Relaxed surfaces of HfZr5C5 (Cm)

Miller indices refer to the conventional cell with roughly a = 5.7 Å, b = 9.9 Å, c = 5.7 Å, beta = 109.4°. A slab's termination, or an adsorbate's site, needn't be the most stable one. Unless it was free, the lattice is the bulk crystal's, which may come from another functional.

A (131) slab (20 C, 4 Hf and 20 Zr atoms), relaxed in RPBE with the first 22 atoms held:
44
Lattice="7.4753 0 0 3.0173 9.0033 0 0 0 22.2547" pbc="T T F"
C 5.243 0.761 6.314
C 8.206 2.243 6.334
C 6.763 5.241 6.346
C 2.301 6.747 6.309
C 5.231 8.255 6.349
Zr 10.458 8.986 6.319
Zr 2.926 1.378 6.438
Zr 6.083 2.929 6.43
Zr 8.893 4.553 6.396
Zr 7.535 7.519 6.445
Hf 4.526 6.137 6.454
Zr 6.716 5.237 8.613
Zr 5.163 0.802 8.671
C 2.996 1.502 8.707
Hf 0.794 2.363 8.693
C 6.003 2.996 8.697
C 1.507 4.493 8.694
C 4.501 6.002 8.68
Zr 9.7 6.642 8.696
C 7.486 7.508 8.693
Zr 5.328 8.205 8.716
Zr 3.779 3.769 8.779
Zr 2.975 1.487 10.987
Zr 5.956 2.899 11.03
Zr 4.433 6.047 11.007
Hf 7.549 7.599 11.041
Zr 0.032 0.006 11.111
C 5.242 0.737 11.073
C 8.221 2.271 11.066
C 3.762 3.767 11.079
Zr 1.575 4.471 11.06
C 9.727 6.745 11.056
C 5.285 8.227 11.089
Zr 5.333 0.698 13.35
Zr 8.136 2.327 13.314
Hf 3.824 3.874 13.292
Zr 9.708 6.73 13.302
Zr 5.243 8.105 13.319
C 7.446 0.012 13.384
C 6.006 3.012 13.431
C 1.522 4.487 13.436
Zr 6.79 5.262 13.426
C 4.534 5.981 13.392
C 7.485 7.491 13.418

A (131) slab with H added as an adsorbate (20 C, 1 H, 4 Hf and 20 Zr atoms), relaxed in RPBE with the first 22 atoms held:
45
Lattice="7.4753 0 0 3.0173 9.0033 0 0 0 22.2547" pbc="T T F"
C 5.243 0.761 6.314
C 8.206 2.243 6.334
C 6.763 5.241 6.346
C 2.301 6.747 6.309
C 5.231 8.255 6.349
Zr 10.458 8.986 6.319
Zr 2.926 1.378 6.438
Zr 6.083 2.929 6.43
Zr 8.893 4.553 6.396
Zr 7.535 7.519 6.445
Hf 4.526 6.137 6.454
Zr 6.716 5.237 8.613
Zr 5.163 0.802 8.671
C 2.996 1.502 8.707
Hf 0.794 2.363 8.693
C 6.003 2.996 8.697
C 1.507 4.493 8.694
C 4.501 6.002 8.68
Zr 9.7 6.642 8.696
C 7.486 7.508 8.693
Zr 5.328 8.205 8.716
Zr 3.779 3.769 8.779
Zr 2.975 1.488 10.975
Zr 5.958 2.9 11.029
Zr 4.431 6.049 11.008
Hf 7.549 7.6 11.04
Zr 0.032 0.007 11.105
C 5.241 0.737 11.07
C 8.226 2.268 11.067
C 3.765 3.765 11.078
Zr 1.575 4.471 11.06
C 9.726 6.745 11.056
C 5.285 8.229 11.086
Zr 5.347 0.694 13.338
H 3.025 1.542 13.324
Zr 8.122 2.326 13.307
Hf 3.832 3.893 13.284
Zr 9.708 6.732 13.306
Zr 5.236 8.093 13.313
C 7.469 0.02 13.4
C 5.987 3.004 13.445
C 1.528 4.481 13.45
Zr 6.792 5.263 13.418
C 4.535 5.986 13.398
C 7.488 7.503 13.434

A (131) slab with H added as an adsorbate (20 C, 1 H, 4 Hf and 20 Zr atoms), relaxed in RPBE with the first 22 atoms held:
45
Lattice="7.4753 0 0 3.0173 9.0033 0 0 0 22.2547" pbc="T T F"
C 5.999 3.01 6.318
C 1.518 4.482 6.312
Zr 6.782 5.263 6.327
C 7.475 7.495 6.334
C 7.44 0.018 6.352
Zr 5.322 0.702 6.399
Zr 8.133 2.324 6.434
C 4.529 5.982 6.355
Zr 9.703 6.731 6.443
Zr 5.239 8.111 6.435
Hf 3.815 3.871 6.464
Zr 0.029 0.017 8.613
C 5.232 0.741 8.698
C 8.226 2.25 8.712
Zr 5.95 2.891 8.696
C 3.736 3.757 8.699
Zr 1.578 4.453 8.676
Zr 4.43 6.054 8.721
C 2.264 6.753 8.685
Hf 7.536 7.615 8.699
C 5.27 8.247 8.695
Zr 2.966 1.485 8.779
Hf 8.261 2.354 11.03
Zr 3.768 3.77 10.985
Zr 9.685 6.662 11.037
C 7.496 7.517 11.047
Zr 5.328 8.202 11.009
Zr 5.153 0.794 11.074
C 2.963 1.484 11.081
C 6.006 2.972 11.083
C 8.974 4.493 11.065
Zr 6.724 5.246 11.087
C 4.492 6.017 11.081
Zr 2.86 1.362 13.311
Zr 6.108 2.972 13.306
Zr 8.898 4.557 13.337
Hf 4.521 6.123 13.287
Zr 7.518 7.482 13.3
C 8.205 2.23 13.399
C 6.753 5.232 13.395
C 2.293 6.728 13.44
C 5.215 8.236 13.401
Zr 10.465 8.954 13.389
C 5.22 0.735 13.538
H 4.918 1.332 14.478
